Relaxed surfaces of Rb6Mg2O5 (P42/mnm)

Miller indices refer to the conventional cell with roughly a = 7.0 Å, c = 12.3 Å. A slab's termination, or an adsorbate's site, needn't be the most stable one. Unless it was free, the lattice is the bulk crystal's, which may come from another functional.

A (001) slab (16 Mg, 40 O and 48 Rb atoms), relaxed in r2SCAN with the first 60 atoms held:
104
Lattice="6.9287 0 0 0 13.8574 0 0 0 41.0474" pbc="T T F"
Rb 0 0 13.919
Rb 0 6.929 13.919
Rb 3.464 0 14.237
Rb 0 3.464 14.237
Rb 3.464 6.929 14.237
Rb 0 10.393 14.237
Rb 3.464 3.464 14.555
Rb 3.464 10.393 14.555
O 1.444 1.444 15.745
O 5.485 5.485 15.745
O 1.444 8.373 15.745
O 5.485 12.414 15.745
Rb 5.779 1.15 17.38
Mg 2.12 2.12 17.38
O 3.464 3.464 17.38
Mg 4.808 4.808 17.38
Rb 1.15 5.779 17.38
Rb 5.779 8.079 17.38
Mg 2.12 9.049 17.38
O 3.464 10.393 17.38
Mg 4.808 11.737 17.38
Rb 1.15 12.707 17.38
O 1.444 1.444 19.015
O 5.485 5.485 19.015
O 1.444 8.373 19.015
O 5.485 12.414 19.015
Rb 3.464 3.464 20.206
Rb 3.464 10.393 20.206
Rb 3.464 0 20.524
Rb 0 3.464 20.524
Rb 3.464 6.929 20.524
Rb 0 10.393 20.524
Rb 0 0 20.842
Rb 0 6.929 20.842
O 4.908 2.021 22.032
O 2.021 4.908 22.032
O 4.908 8.949 22.032
O 2.021 11.837 22.032
O 0 0 23.667
Mg 5.585 1.344 23.667
Rb 2.314 2.314 23.667
Rb 4.615 4.615 23.667
Mg 1.344 5.585 23.667
O 0 6.929 23.667
Mg 5.585 8.273 23.667
Rb 2.314 9.243 23.667
Rb 4.615 11.543 23.667
Mg 1.344 12.513 23.667
O 4.908 2.021 25.302
O 2.021 4.908 25.302
O 4.908 8.949 25.302
O 2.021 11.837 25.302
Rb 0 0 26.492
Rb 0 6.929 26.492
Rb 3.464 0 26.811
Rb 0 3.464 26.811
Rb 3.464 6.929 26.811
Rb 0 10.393 26.811
Rb 3.464 3.464 27.129
Rb 3.464 10.393 27.129
Rb 0.365 9.823 8.11
Rb 6.854 5.635 8.314
Rb 3.953 11.891 8.66
Rb 1.4 1.356 8.828
O 5.19 9.339 9.552
O 1.566 11.529 9.563
O 1.487 4.066 9.708
O 3.518 0.077 10.56
O 6.52 6.451 10.817
O 0.092 0.235 10.948
Mg 5.591 8.138 10.991
Mg 1.809 12.858 11.014
Rb 4.32 4.498 11.144
Mg 5.19 0.857 11.228
Mg 1.043 5.234 11.162
Rb 2.665 9.635 11.231
Rb 6.057 11.421 11.2
Rb 1.993 2.156 11.837
O 4.917 2.122 12.646
O 5.092 8.797 12.726
O 1.938 5.001 12.814
O 1.816 11.968 12.789
O 5.402 12.321 28.234
O 5.28 5.354 28.258
O 1.628 8.525 28.321
O 1.453 1.343 28.401
Rb 5.457 1.308 29.21
Mg 1.726 2.608 29.82
Rb 2.593 5.901 29.847
Rb 6.129 7.687 29.817
Mg 4.507 12.088 29.885
Rb 0.856 12.824 29.903
Mg 5.273 4.464 30.034
O 3.556 3.229 30.1
Mg 2.126 9.184 30.057
O 3.056 10.871 30.23
O 0.053 3.387 30.487
O 4.951 13.256 31.339
O 5.03 5.792 31.485
O 1.726 7.983 31.495
Rb 4.864 2.108 32.22
Rb 0.489 5.431 32.388
Rb 3.39 11.687 32.734
Rb 3.829 7.499 32.938
